Relaxed structures from a DFT study of a vacancy of N in TiN (Fm-3m)

They can include metastable forms and reference structures, such as a clean host or a free molecule. Learned potentials proposed many of the starting structures, and made any amorphous part.

A periodic cell (N63Ti64), relaxed in PBEsol:
127
Lattice="0 8.4076 8.4076 8.4076 0 8.4076 8.4076 8.4076 0" pbc="T T T"
Ti 0.022 0.025 0.024
Ti 4.176 4.178 0.025
N 4.193 4.196 2.101
Ti 6.29 4.221 2.101
Ti 4.219 6.292 2.101
N 6.303 6.306 2.101
Ti 8.387 6.319 2.101
Ti 6.316 8.39 2.101
N 8.413 8.416 2.101
Ti 4.176 0.025 4.178
N 4.193 2.102 4.195
Ti 6.29 2.102 4.221
Ti 0.022 4.179 4.178
N 2.099 4.196 4.195
Ti 4.176 4.179 4.178
N 6.304 4.205 4.204
Ti 2.099 6.292 4.221
N 4.202 6.306 4.204
Ti 6.303 6.306 4.215
N 8.404 6.305 4.204
Ti 10.507 6.319 4.221
N 6.302 8.407 4.204
Ti 8.43 8.433 4.178
N 10.507 8.416 4.195
Ti 6.316 10.51 4.221
N 8.413 10.509 4.195
Ti 10.507 10.51 4.292
Ti 4.219 2.102 6.292
N 6.303 2.102 6.305
Ti 8.387 2.102 6.318
Ti 2.099 4.221 6.292
N 4.202 4.205 6.306
Ti 6.303 4.216 6.305
N 8.404 4.205 6.304
Ti 10.507 4.222 6.318
N 2.099 6.306 6.305
Ti 4.214 6.306 6.305
N 6.303 6.306 6.305
Ti 8.393 6.306 6.305
N 10.507 6.306 6.305
Ti 2.099 8.39 6.318
N 4.202 8.407 6.304
Ti 6.303 8.395 6.305
N 8.404 8.407 6.306
Ti 10.507 8.39 6.292
N 12.61 8.407 6.306
Ti 4.219 10.509 6.318
N 6.303 10.509 6.305
Ti 8.387 10.509 6.292
N 10.507 10.509 6.314
N 8.404 12.612 6.306
Ti 6.316 2.102 8.389
N 8.413 2.102 8.414
N 6.302 4.205 8.406
Ti 8.43 4.179 8.432
N 10.507 4.196 8.415
Ti 2.099 6.319 8.389
N 4.202 6.305 8.406
Ti 6.303 6.306 8.395
N 8.404 6.306 8.406
Ti 10.507 6.292 8.39
N 12.61 6.306 8.406
N 2.099 8.416 8.415
Ti 4.176 8.433 8.432
N 6.304 8.406 8.406
Ti 8.43 8.432 8.431
N 10.507 8.405 8.404
Ti 12.585 8.432 8.431
N 14.71 8.407 8.406
N 4.193 10.509 8.415
Ti 6.29 10.509 8.389
N 8.402 10.51 8.404
Ti 10.507 10.51 8.384
N 12.611 10.51 8.404
N 6.304 12.612 8.406
Ti 8.429 12.587 8.431
N 10.507 12.614 8.404
Ti 12.585 12.587 8.431
N 8.404 14.713 8.406
Ti 6.316 4.222 10.509
N 8.413 4.196 10.509
Ti 10.507 4.293 10.509
Ti 4.219 6.319 10.509
N 6.303 6.306 10.509
Ti 8.388 6.292 10.509
N 10.507 6.315 10.509
N 4.193 8.416 10.509
Ti 6.29 8.39 10.509
N 8.402 8.405 10.509
Ti 10.507 8.384 10.509
N 12.611 8.405 10.509
Ti 4.291 10.509 10.509
N 6.313 10.509 10.509
Ti 8.382 10.509 10.509
N 10.507 10.51 10.509
Ti 12.633 10.51 10.509
N 14.701 10.51 10.509
Ti 16.723 10.51 10.508
N 8.402 12.614 10.509
Ti 10.507 12.635 10.509
N 12.611 12.614 10.509
N 10.507 14.704 10.509
Ti 10.507 16.726 10.509
N 8.404 6.306 12.612
N 6.304 8.407 12.612
Ti 8.429 8.432 12.586
N 10.507 8.405 12.613
Ti 12.585 8.432 12.586
N 8.403 10.509 12.613
Ti 10.507 10.51 12.634
N 12.611 10.51 12.613
Ti 8.43 12.587 12.586
N 10.507 12.614 12.613
Ti 12.585 12.587 12.587
N 14.71 12.612 12.612
N 12.61 14.713 12.612
Ti 14.711 14.713 12.623
N 8.404 8.407 14.712
N 10.507 10.509 14.703
N 12.61 12.612 14.712
Ti 14.711 12.623 14.713
Ti 12.621 14.714 14.713
N 14.711 14.713 14.713
Ti 16.801 14.713 14.713
Ti 14.711 16.803 14.712
Ti 10.507 10.509 16.725
Ti 14.711 14.713 16.802
